Relaxed structures: Pnma NaMgF3(010) on Cmce P(010)

3 cells of NaMgF3(010) on 6 of P(010), with [100] along [10-1]; the film is strained by +3.3% and −0.5% in the plane and −0.7% along its normal. The learned potential PET-MAD placed the film on the substrate, for up to three pairs of terminations. DFT then relaxed up to 6 Å on each side of the interface, with the rest of the substrate held and the rest of the film rigid, and the same atoms of each slab alone.

The interface (90 F, 30 Mg, 30 Na and 120 P atoms), relaxed in r2SCAN+rVV10:
270
Lattice="3.2871 4.4837 0 -13.1486 8.9673 0 0 0 57.6" pbc="T T F"
P -0.008 0.436 7.101
P -1.651 1.893 7.108
P -6.582 4.92 7.101
P -3.295 4.92 7.101
P -0.008 4.92 7.101
P -8.226 6.376 7.108
P -4.939 6.376 7.108
P -1.651 6.376 7.108
P -9.87 9.404 7.101
P -6.582 9.404 7.101
P -11.513 10.86 7.108
P -8.226 10.86 7.108
P -1.651 2.674 9.198
P 1.636 2.674 9.198
P -3.296 4.137 9.193
P -0.009 4.137 9.193
P -8.225 7.158 9.198
P -4.938 7.158 9.198
P -1.651 7.158 9.198
P -9.87 8.621 9.193
P -6.583 8.621 9.193
P -3.296 8.621 9.193
P -8.225 11.642 9.198
P -9.87 13.105 9.193
P 0 1.855 12.413
P -4.931 4.871 12.413
P -1.644 4.871 12.413
P 1.644 4.871 12.413
P -6.574 6.339 12.413
P -3.287 6.339 12.413
P 0 6.339 12.413
P -11.505 9.354 12.413
P -8.218 9.354 12.413
P -4.931 9.354 12.413
P -9.861 10.822 12.413
P -6.574 10.822 12.413
P -3.287 2.629 14.524
P 0 2.629 14.524
P -4.931 4.097 14.524
P -1.644 4.097 14.524
P 1.644 4.097 14.524
P -9.861 7.112 14.524
P -6.574 7.112 14.524
P -3.287 7.112 14.524
P -11.505 8.58 14.524
P -8.218 8.58 14.524
P -4.931 8.58 14.524
P -9.861 11.596 14.524
P 0 0.387 17.743
P -1.644 1.855 17.743
P -6.574 4.871 17.743
P -3.287 4.871 17.743
P 0 4.871 17.743
P -8.218 6.339 17.743
P -4.931 6.339 17.743
P -1.644 6.339 17.743
P -9.861 9.354 17.743
P -6.574 9.354 17.743
P -11.505 10.822 17.743
P -8.218 10.822 17.743
P -1.644 2.629 19.854
P 1.644 2.629 19.854
P -3.287 4.097 19.854
P 0 4.097 19.854
P -8.218 7.112 19.854
P -4.931 7.112 19.854
P -1.644 7.112 19.854
P -9.861 8.58 19.854
P -6.574 8.58 19.854
P -3.287 8.58 19.854
P -8.218 11.596 19.854
P -9.861 13.064 19.854
P 0 1.855 23.073
P -4.931 4.871 23.073
P -1.644 4.871 23.073
P 1.644 4.871 23.073
P -6.574 6.339 23.073
P -3.287 6.339 23.073
P 0 6.339 23.073
P -11.505 9.354 23.073
P -8.218 9.354 23.073
P -4.931 9.354 23.073
P -9.861 10.822 23.073
P -6.574 10.822 23.073
P -3.287 2.629 25.184
P 0 2.629 25.184
P -4.931 4.097 25.184
P -1.644 4.097 25.184
P 1.644 4.097 25.184
P -9.861 7.112 25.184
P -6.574 7.112 25.184
P -3.287 7.112 25.184
P -11.505 8.58 25.184
P -8.218 8.58 25.184
P -4.931 8.58 25.184
P -9.861 11.596 25.184
P 0.007 0.306 28.372
P -1.626 1.794 28.411
P -6.552 4.782 28.376
P -3.291 4.764 28.371
P 0.016 4.804 28.375
P -8.223 6.225 28.371
P -1.652 6.247 28.384
P -4.916 6.268 28.384
P -9.869 9.238 28.394
P -6.574 9.225 28.413
P -11.489 10.731 28.37
P -8.22 10.7 28.354
P -1.616 2.587 30.52
P 1.649 2.575 30.468
P -3.3 4.021 30.499
P 0.028 4.061 30.488
P -8.225 6.954 30.494
P -4.902 7.018 30.517
P -1.646 7.02 30.497
P -9.866 8.418 30.497
P -6.59 8.445 30.527
P -3.27 8.505 30.492
P -8.236 11.452 30.464
P -9.837 12.981 30.475
F -2.044 4.043 33.129
F -6.513 7.033 33.14
F -10.89 10.024 33.212
F -0.14 6.099 33.298
F -4.548 9.037 33.289
F -8.919 12.055 33.298
Mg -1.597 2.237 33.597
Mg -6.008 5.241 33.57
Mg -2.053 5.915 33.568
Mg -10.374 8.251 33.62
Mg -6.462 8.921 33.585
Mg -10.832 11.884 33.638
F 0.31 2.788 33.85
F 2.196 4.847 33.845
F -4.073 5.763 33.79
F -2.188 7.85 33.785
F -8.458 8.778 33.845
F -6.558 10.856 33.807
Na -3.709 3.964 35.346
Na -4.096 7.606 35.348
Na 0.683 0.973 35.371
Na 0.28 4.633 35.378
F -1.834 5.5 35.448
Na -8.081 6.958 35.37
Na -8.459 10.605 35.386
F -2.054 2.413 35.468
F -6.433 5.391 35.452
F -10.835 8.368 35.485
F -6.206 8.487 35.456
F -10.564 11.463 35.492
F 2.349 4.872 36.907
F -2.035 7.86 36.893
F -6.417 10.848 36.904
F 0.289 2.923 36.96
F -4.099 5.911 36.95
F -8.479 8.896 36.96
Mg -1.563 2.204 37.346
Mg -5.947 5.189 37.34
Mg -2.124 5.937 37.339
Mg -6.501 8.924 37.343
Mg -10.33 8.179 37.356
Mg -10.884 11.915 37.356
F -0.135 5.978 37.695
F -4.514 8.966 37.699
F -8.896 11.957 37.72
F -2.187 4.021 37.761
F -6.572 7.005 37.755
F -10.951 9.996 37.772
F -1.028 2.038 39.228
Na -3.852 3.396 39.229
F 1.961 3.408 39.228
Na -0.152 4.227 39.226
F -5.411 5.028 39.228
Na -8.235 6.385 39.229
F -2.422 6.397 39.228
Na -4.535 7.216 39.226
F -9.793 8.017 39.228
Na -12.618 9.374 39.229
F -6.805 9.386 39.228
Na -8.917 10.206 39.226
F -2.2 4.016 40.708
F -0.122 5.967 40.736
F -6.583 7.005 40.708
F -4.505 8.956 40.736
F -10.966 9.994 40.708
F -8.888 11.945 40.736
Mg -1.558 2.204 41.102
Mg -5.941 5.193 41.102
Mg -2.106 5.941 41.103
Mg -10.324 8.182 41.102
Mg -6.489 8.93 41.103
Mg -10.872 11.919 41.103
F 0.293 2.927 41.467
F 2.367 4.875 41.499
F -4.089 5.916 41.467
F -2.016 7.864 41.499
F -8.472 8.905 41.467
F -6.398 10.854 41.499
Na 0.734 1.01 42.975
F -2.09 2.369 42.977
Na -3.649 3.999 42.975
Na 0.323 4.662 42.977
F -6.473 5.358 42.977
F -1.79 5.486 42.977
Na -8.031 6.989 42.975
Na -4.059 7.651 42.977
F -10.855 8.347 42.977
F -6.173 8.475 42.977
Na -8.442 10.64 42.977
F -10.556 11.465 42.977
F 0.292 2.927 44.488
F 2.367 4.875 44.455
F -4.091 5.916 44.488
F -2.016 7.864 44.455
F -8.474 8.905 44.488
F -6.399 10.854 44.455
Mg -1.561 2.204 44.852
Mg -5.944 5.193 44.852
Mg -2.108 5.941 44.851
Mg -10.327 8.182 44.852
Mg -6.491 8.931 44.851
Mg -10.874 11.92 44.851
F -2.2 4.017 45.247
F -0.124 5.967 45.218
F -6.583 7.006 45.247
F -4.507 8.956 45.218
F -10.966 9.995 45.247
F -8.889 11.945 45.218
F -1.037 2.038 46.74
Na -3.852 3.386 46.718
F 1.966 3.405 46.738
Na -0.158 4.223 46.718
F -5.42 5.027 46.74
Na -8.235 6.375 46.718
F -2.417 6.394 46.738
Na -4.541 7.212 46.718
F -9.803 8.016 46.74
Na -12.618 9.364 46.718
F -6.8 9.383 46.738
Na -8.924 10.201 46.718
F -2.22 4.016 48.227
F -6.603 7.005 48.227
F -10.985 9.995 48.227
F -0.122 5.953 48.253
F -4.505 8.942 48.253
F -8.888 11.931 48.253
Mg -1.546 2.205 48.635
Mg -5.929 5.194 48.635
Mg -2.113 5.956 48.631
Mg -10.312 8.183 48.635
Mg -6.496 8.945 48.631
Mg -10.879 11.935 48.631
F 0.284 2.953 48.983
F 2.396 4.881 49.02
F -4.099 5.942 48.983
F -1.987 7.87 49.02
F -8.482 8.931 48.983
F -6.369 10.859 49.02
Na -3.489 3.958 50.317
Na 0.216 4.788 50.329
Na -7.872 6.947 50.317
Na -4.166 7.777 50.329
Na -12.255 9.936 50.317
Na -8.549 10.766 50.329
F -2.044 2.3 50.51
F -6.427 5.289 50.51
F -1.873 5.528 50.507
F -10.809 8.278 50.51
F -6.256 8.517 50.507
F -10.639 11.506 50.507

The strained slab of Pnma NaMgF3(010) alone (90 F, 30 Mg and 30 Na atoms), relaxed in r2SCAN+rVV10:
150
Lattice="3.2871 4.4837 0 -13.1486 8.9673 0 0 0 30.72" pbc="T T F"
F -2.041 4.059 6.638
F -6.424 7.048 6.639
F -10.808 10.037 6.639
F -0.144 6.114 6.852
F -4.527 9.102 6.851
F -8.91 12.091 6.853
Mg -1.615 2.277 7.178
Mg -5.998 5.266 7.178
Mg -2.042 5.902 7.178
Mg -10.381 8.255 7.178
Mg -6.424 8.891 7.178
Mg -10.808 11.88 7.178
F 0.324 2.759 7.426
F 2.179 4.859 7.4
F -4.059 5.747 7.426
F -2.204 7.848 7.401
F -8.442 8.738 7.426
F -6.586 10.837 7.4
Na -3.726 3.964 8.949
Na 0.314 4.616 8.943
Na -8.108 6.955 8.949
Na -4.07 7.604 8.944
Na -8.454 10.592 8.94
Na 0.658 0.977 8.95
F -1.803 5.47 9.046
F -6.186 8.46 9.046
F -10.57 11.448 9.046
F -2.062 2.423 9.051
F -6.446 5.412 9.051
F -10.828 8.401 9.051
F 0.288 2.906 10.538
F 2.33 4.864 10.478
F -4.095 5.894 10.538
F -2.054 7.852 10.478
F -8.477 8.884 10.537
F -6.434 10.842 10.478
Mg -1.567 2.2 10.93
Mg -5.95 5.189 10.929
Mg -2.119 5.927 10.926
Mg -10.333 8.178 10.929
Mg -6.502 8.917 10.926
Mg -10.885 11.906 10.926
F -0.135 5.983 11.291
F -4.518 8.971 11.291
F -8.901 11.961 11.291
F -2.181 4.015 11.357
F -6.564 7.004 11.356
F -10.947 9.993 11.356
F -1.029 2.031 12.81
Na -3.853 3.389 12.811
F 1.96 3.4 12.81
Na -0.153 4.22 12.809
F -5.412 5.02 12.81
Na -8.236 6.378 12.811
F -2.423 6.389 12.81
Na -4.536 7.209 12.809
F -9.795 8.009 12.81
Na -12.619 9.367 12.811
F -6.806 9.379 12.81
Na -8.919 10.198 12.809
F -2.201 4.009 14.29
F -0.124 5.959 14.319
F -6.584 6.998 14.29
F -4.507 8.948 14.319
F -10.967 9.987 14.29
F -8.889 11.937 14.319
Mg -1.56 2.196 14.684
Mg -5.942 5.186 14.684
Mg -2.107 5.933 14.685
Mg -10.325 8.175 14.684
Mg -6.49 8.922 14.685
Mg -10.873 11.912 14.685
F 0.292 2.919 15.049
F -4.091 5.908 15.049
F -8.473 8.897 15.049
F 2.366 4.868 15.081
F -2.017 7.857 15.081
F -6.4 10.846 15.081
Na 0.733 1.003 16.557
F -2.091 2.361 16.559
Na -3.65 3.992 16.557
Na 0.322 4.654 16.559
F -6.474 5.351 16.559
F -1.791 5.479 16.56
Na -8.033 6.981 16.557
Na -4.061 7.643 16.559
F -10.857 8.34 16.559
F -6.174 8.468 16.56
Na -8.443 10.632 16.559
F -10.557 11.457 16.56
F 2.365 4.868 18.037
F -2.017 7.857 18.037
F -6.4 10.846 18.037
F 0.291 2.919 18.07
F -4.092 5.908 18.07
F -8.475 8.897 18.07
Mg -1.562 2.196 18.435
Mg -5.945 5.185 18.435
Mg -2.109 5.934 18.433
Mg -10.328 8.174 18.435
Mg -6.492 8.923 18.433
Mg -10.875 11.912 18.433
F -2.201 4.009 18.83
F -0.125 5.959 18.8
F -6.584 6.998 18.83
F -4.508 8.948 18.8
F -10.967 9.987 18.83
F -8.891 11.938 18.8
F -1.039 2.03 20.322
Na -3.853 3.379 20.3
F 1.965 3.398 20.32
Na -0.159 4.215 20.3
F -5.421 5.02 20.322
Na -8.236 6.368 20.3
F -2.418 6.387 20.32
Na -4.542 7.204 20.3
F -9.804 8.009 20.322
Na -12.619 9.357 20.3
F -6.801 9.376 20.32
Na -8.925 10.194 20.3
F -2.221 4.009 21.81
F -0.123 5.945 21.836
F -6.604 6.998 21.81
F -4.506 8.934 21.836
F -10.987 9.987 21.81
F -8.889 11.923 21.836
Mg -1.547 2.198 22.218
Mg -5.93 5.187 22.218
Mg -2.114 5.949 22.213
Mg -10.313 8.176 22.218
Mg -6.497 8.938 22.213
Mg -10.88 11.927 22.213
F 0.283 2.946 22.565
F 2.395 4.873 22.602
F -4.1 5.935 22.565
F -1.988 7.862 22.602
F -8.483 8.924 22.565
F -6.371 10.851 22.602
Na -3.49 3.95 23.899
Na 0.215 4.78 23.912
Na -7.873 6.939 23.899
Na -4.168 7.769 23.912
Na -12.256 9.929 23.899
Na -8.55 10.758 23.912
F -2.045 2.292 24.093
F -6.428 5.282 24.093
F -1.874 5.52 24.09
F -10.811 8.271 24.093
F -6.257 8.509 24.09
F -10.64 11.498 24.09

The interface (90 F, 30 Mg, 30 Na and 120 P atoms), relaxed in r2SCAN+rVV10:
270
Lattice="3.2871 4.4837 0 -13.1486 8.9673 0 0 0 57.6" pbc="T T F"
P -0.008 0.436 6.963
P -1.651 1.893 6.97
P -6.582 4.92 6.963
P -3.295 4.92 6.963
P -0.008 4.92 6.963
P -8.226 6.376 6.97
P -4.939 6.376 6.97
P -1.651 6.376 6.97
P -9.87 9.404 6.963
P -6.582 9.404 6.963
P -11.513 10.86 6.97
P -8.226 10.86 6.97
P -1.651 2.674 9.06
P 1.636 2.674 9.06
P -3.296 4.137 9.055
P -0.009 4.137 9.055
P -8.225 7.158 9.06
P -4.938 7.158 9.06
P -1.651 7.158 9.06
P -9.87 8.621 9.055
P -6.583 8.621 9.055
P -3.296 8.621 9.055
P -8.225 11.642 9.06
P -9.87 13.105 9.055
P 0 1.855 12.275
P -4.931 4.871 12.275
P -1.644 4.871 12.275
P 1.644 4.871 12.275
P -6.574 6.339 12.275
P -3.287 6.339 12.275
P 0 6.339 12.275
P -11.505 9.354 12.275
P -8.218 9.354 12.275
P -4.931 9.354 12.275
P -9.861 10.822 12.275
P -6.574 10.822 12.275
P -3.287 2.629 14.386
P 0 2.629 14.386
P -4.931 4.097 14.386
P -1.644 4.097 14.386
P 1.644 4.097 14.386
P -9.861 7.112 14.386
P -6.574 7.112 14.386
P -3.287 7.112 14.386
P -11.505 8.58 14.386
P -8.218 8.58 14.386
P -4.931 8.58 14.386
P -9.861 11.596 14.386
P 0 0.387 17.605
P -1.644 1.855 17.605
P -6.574 4.871 17.605
P -3.287 4.871 17.605
P 0 4.871 17.605
P -8.218 6.339 17.605
P -4.931 6.339 17.605
P -1.644 6.339 17.605
P -9.861 9.354 17.605
P -6.574 9.354 17.605
P -11.505 10.822 17.605
P -8.218 10.822 17.605
P -1.644 2.629 19.716
P 1.644 2.629 19.716
P -3.287 4.097 19.716
P 0 4.097 19.716
P -8.218 7.112 19.716
P -4.931 7.112 19.716
P -1.644 7.112 19.716
P -9.861 8.58 19.716
P -6.574 8.58 19.716
P -3.287 8.58 19.716
P -8.218 11.596 19.716
P -9.861 13.064 19.716
P 0 1.855 22.935
P -4.931 4.871 22.935
P -1.644 4.871 22.935
P 1.644 4.871 22.935
P -6.574 6.339 22.935
P -3.287 6.339 22.935
P 0 6.339 22.935
P -11.505 9.354 22.935
P -8.218 9.354 22.935
P -4.931 9.354 22.935
P -9.861 10.822 22.935
P -6.574 10.822 22.935
P -3.287 2.629 25.046
P 0 2.629 25.046
P -4.931 4.097 25.046
P -1.644 4.097 25.046
P 1.644 4.097 25.046
P -9.861 7.112 25.046
P -6.574 7.112 25.046
P -3.287 7.112 25.046
P -11.505 8.58 25.046
P -8.218 8.58 25.046
P -4.931 8.58 25.046
P -9.861 11.596 25.046
P -6.545 4.773 28.244
P -3.261 4.776 28.233
P -8.206 6.231 28.198
P -6.546 9.207 28.203
P -11.507 10.643 28.216
P -8.218 10.655 28.236
P -0.005 0.204 28.257
P -1.619 1.71 28.27
P 0.004 4.754 28.272
P -4.905 6.252 28.255
P -1.618 6.251 28.255
P -9.857 9.174 28.266
P 1.637 2.434 30.328
P -3.261 4.017 30.345
P -8.181 6.966 30.323
P -6.569 8.476 30.324
P -1.643 2.519 30.372
P 0.032 3.945 30.374
P -4.906 7.024 30.373
P -1.618 7.031 30.367
P -9.859 8.399 30.383
P -3.267 8.499 30.365
P -8.21 11.403 30.359
P -9.861 12.864 30.369
F -0.315 0.896 33.228
F -4.663 3.761 33.196
F -1.551 5.04 33.218
F -9.076 6.838 33.168
F -5.997 8.064 33.167
F -10.342 11.15 33.198
Na -6.994 6.029 33.307
Na -11.367 9.138 33.332
Na -7.428 9.771 33.299
Na -2.56 3.044 33.415
Na 1.334 3.83 33.416
Na -3.019 6.669 33.373
F -4.814 6.159 34.662
F -3.637 8.712 34.688
F -9.162 9.192 34.665
F -8.005 11.769 34.705
F -0.385 3.198 34.752
F 0.759 5.755 34.779
Mg -9.312 7.267 35.043
Mg -5.476 7.975 35.038
Mg -0.525 1.282 35.099
Mg -4.94 4.242 35.057
Mg -1.079 4.992 35.09
Mg -9.826 11 35.06
F -7.327 7.239 35.428
F -6.132 9.8 35.433
F 2.651 3.835 35.497
F -2.949 4.252 35.454
F -1.768 6.794 35.479
F -11.681 10.247 35.454
F -4.965 7.824 36.946
F -0.845 1.72 36.978
Na -2.965 2.529 36.984
Na 1.001 3.202 36.974
F -5.243 4.697 36.955
F -0.571 4.834 36.976
Na -7.365 5.525 36.962
Na -3.399 6.18 36.978
F -9.603 7.687 36.951
Na -11.719 8.514 36.974
Na -7.758 9.171 36.953
F -9.317 10.814 36.959
F 2.65 3.82 38.454
F -2.943 4.276 38.483
F -1.733 6.809 38.454
F -7.326 7.265 38.483
F -6.116 9.798 38.454
F -11.709 10.254 38.483
Mg -0.544 1.261 38.85
Mg -4.926 4.25 38.85
Mg -1.092 4.997 38.849
Mg -9.309 7.239 38.85
Mg -5.474 7.986 38.849
Mg -9.857 10.975 38.849
F -0.453 3.185 39.245
F 0.76 5.719 39.214
F -4.836 6.174 39.245
F -3.623 8.709 39.214
F -9.219 9.163 39.245
F -8.006 11.698 39.214
F -0.227 0.806 40.724
Na -2.497 2.971 40.724
F -4.61 3.796 40.724
Na 1.201 3.803 40.722
F -1.623 5.162 40.723
Na -6.88 5.96 40.724
F -8.993 6.785 40.724
Na -3.182 6.792 40.722
F -6.006 8.151 40.723
Na -11.263 8.949 40.724
Na -7.565 9.781 40.722
F -10.389 11.14 40.723
F -0.454 3.184 42.201
F 0.759 5.72 42.234
F -4.837 6.174 42.201
F -3.624 8.709 42.234
F -9.219 9.163 42.201
F -8.007 11.698 42.234
Mg -0.545 1.262 42.598
Mg -4.928 4.251 42.598
Mg -1.094 4.997 42.599
Mg -9.311 7.24 42.598
Mg -5.477 7.986 42.599
Mg -9.86 10.975 42.599
F 2.649 3.82 42.994
F -2.944 4.276 42.965
F -1.733 6.81 42.994
F -7.327 7.265 42.965
F -6.116 9.799 42.994
F -11.71 10.254 42.965
F -0.859 1.717 44.473
Na -2.972 2.537 44.471
Na 0.997 3.2 44.473
F -5.242 4.706 44.473
F -0.561 4.831 44.473
Na -7.355 5.526 44.471
Na -3.385 6.189 44.473
F -9.625 7.696 44.473
F -4.944 7.821 44.473
Na -11.738 8.515 44.471
Na -7.768 9.178 44.473
F -9.327 10.81 44.473
F 2.672 3.828 45.93
F -1.711 6.817 45.93
F -6.094 9.806 45.93
F -2.954 4.302 45.993
F -7.337 7.291 45.993
F -11.719 10.28 45.993
Mg -0.555 1.258 46.354
Mg -4.938 4.247 46.354
Mg -1.098 5.001 46.35
Mg -9.321 7.236 46.354
Mg -5.481 7.99 46.35
Mg -9.864 10.979 46.35
F 0.756 5.704 46.74
F -3.626 8.693 46.74
F -8.009 11.682 46.74
F -0.494 3.18 46.802
F -4.877 6.17 46.802
F -9.259 9.159 46.802
F -0.242 0.803 48.236
F -4.625 3.792 48.236
F -1.595 5.223 48.231
F -9.008 6.781 48.236
F -5.978 8.212 48.231
F -10.36 11.201 48.231
Na -2.504 2.941 48.325
Na 1.128 3.788 48.324
Na -6.887 5.93 48.325
Na -3.255 6.777 48.324
Na -11.27 8.919 48.325
Na -7.638 9.766 48.324
F -0.648 3.177 49.902
F 0.789 5.559 49.861
F -5.031 6.166 49.902
F -3.594 8.548 49.861
F -9.414 9.155 49.902
F -7.977 11.537 49.861
Mg -0.483 1.232 50.1
Mg -4.866 4.221 50.1
Mg -1.152 5.079 50.102
Mg -9.249 7.21 50.1
Mg -5.535 8.068 50.102
Mg -9.918 11.057 50.102
F -2.969 4.441 50.439
F -7.352 7.43 50.439
F -11.735 10.419 50.439
F 2.812 3.873 50.65
F -1.571 6.863 50.65
F -5.954 9.852 50.65

The strained slab of Pnma NaMgF3(010) alone (90 F, 30 Mg and 30 Na atoms), relaxed in r2SCAN+rVV10:
150
Lattice="3.2871 4.4837 0 -13.1486 8.9673 0 0 0 30.72" pbc="T T F"
F -0.31 0.84 6.632
F -4.686 3.821 6.632
F -1.572 5.078 6.63
F -9.072 6.812 6.631
F -5.963 8.071 6.629
F -10.349 11.063 6.63
Na -2.6 3.086 6.799
Na 1.362 3.757 6.814
Na -6.988 6.078 6.798
Na -3.012 6.738 6.817
Na -11.374 9.068 6.801
Na -7.4 9.732 6.814
F -0.396 3.189 8.143
F -4.783 6.178 8.135
F -9.167 9.167 8.135
F 0.756 5.756 8.169
F -3.627 8.743 8.163
F -8.011 11.731 8.163
Mg -0.543 1.27 8.506
Mg -4.926 4.258 8.503
Mg -1.076 4.993 8.503
Mg -9.309 7.248 8.503
Mg -5.459 7.983 8.499
Mg -9.843 10.972 8.5
F 2.633 3.815 8.91
F -2.935 4.251 8.887
F -1.753 6.803 8.909
F -7.319 7.24 8.887
F -6.133 9.793 8.91
F -11.701 10.227 8.888
F -0.847 1.707 10.403
Na -2.965 2.528 10.419
Na 0.998 3.188 10.412
F -5.23 4.696 10.402
F -0.567 4.831 10.402
Na -7.351 5.517 10.418
Na -3.385 6.178 10.414
F -9.612 7.685 10.401
F -4.95 7.82 10.4
Na -11.732 8.506 10.42
Na -7.767 9.165 10.412
F -9.333 10.808 10.4
F 2.651 3.816 11.895
F -2.941 4.272 11.924
F -1.731 6.805 11.895
F -7.324 7.261 11.924
F -6.114 9.794 11.895
F -11.707 10.25 11.924
Mg -0.542 1.257 12.291
Mg -4.924 4.246 12.291
Mg -1.09 4.993 12.29
Mg -9.307 7.236 12.291
Mg -5.473 7.982 12.29
Mg -9.855 10.971 12.29
F -0.451 3.181 12.687
F 0.762 5.716 12.655
F -4.834 6.17 12.687
F -3.621 8.705 12.655
F -9.217 9.159 12.687
F -8.004 11.694 12.655
F -0.225 0.803 14.165
Na -2.495 2.967 14.165
F -4.608 3.792 14.165
Na 1.203 3.799 14.163
F -1.621 5.158 14.165
Na -6.878 5.956 14.165
F -8.991 6.781 14.165
Na -3.18 6.788 14.163
F -6.004 8.147 14.165
Na -11.261 8.945 14.165
Na -7.563 9.778 14.163
F -10.387 11.136 14.165
F -0.452 3.181 15.643
F -4.835 6.17 15.643
F -9.217 9.159 15.643
F 0.761 5.716 15.675
F -3.622 8.705 15.675
F -8.005 11.694 15.675
Mg -0.543 1.258 16.039
Mg -4.926 4.247 16.039
Mg -1.092 4.993 16.04
Mg -9.309 7.236 16.039
Mg -5.475 7.982 16.04
Mg -9.858 10.971 16.04
F 2.651 3.817 16.435
F -2.942 4.272 16.406
F -1.731 6.806 16.435
F -7.325 7.261 16.406
F -6.114 9.795 16.435
F -11.708 10.251 16.406
F -0.857 1.713 17.914
Na -2.97 2.533 17.912
Na 0.999 3.196 17.915
F -5.24 4.703 17.914
F -0.559 4.828 17.914
Na -7.353 5.522 17.912
Na -3.383 6.185 17.915
F -9.623 7.692 17.914
F -4.942 7.817 17.914
Na -11.736 8.511 17.912
Na -7.766 9.174 17.915
F -9.325 10.806 17.914
F 2.674 3.824 19.371
F -2.952 4.298 19.434
F -1.709 6.813 19.371
F -7.334 7.288 19.434
F -6.092 9.803 19.371
F -11.717 10.277 19.434
Mg -0.553 1.254 19.795
Mg -4.936 4.243 19.795
Mg -1.096 4.997 19.792
Mg -9.319 7.232 19.795
Mg -5.479 7.986 19.792
Mg -9.862 10.976 19.792
F -0.492 3.177 20.243
F 0.759 5.7 20.181
F -4.875 6.166 20.243
F -3.624 8.689 20.181
F -9.257 9.155 20.243
F -8.007 11.678 20.181
F -0.24 0.799 21.677
F -4.623 3.788 21.677
F -1.593 5.219 21.672
F -9.006 6.777 21.677
F -5.976 8.208 21.672
F -10.358 11.197 21.672
Na -2.502 2.937 21.766
Na 1.13 3.784 21.765
Na -6.885 5.926 21.766
Na -3.253 6.773 21.765
Na -11.268 8.915 21.766
Na -7.636 9.762 21.765
F -0.646 3.173 23.343
F 0.791 5.555 23.302
F -5.029 6.163 23.343
F -3.592 8.544 23.302
F -9.412 9.152 23.343
F -7.975 11.533 23.302
Mg -0.481 1.228 23.541
Mg -4.864 4.218 23.541
Mg -1.15 5.075 23.543
Mg -9.247 7.207 23.541
Mg -5.533 8.064 23.543
Mg -9.915 11.053 23.543
F -2.967 4.437 23.881
F -7.35 7.426 23.881
F -11.733 10.415 23.881
F 2.814 3.87 24.092
F -1.569 6.859 24.092
F -5.952 9.848 24.092
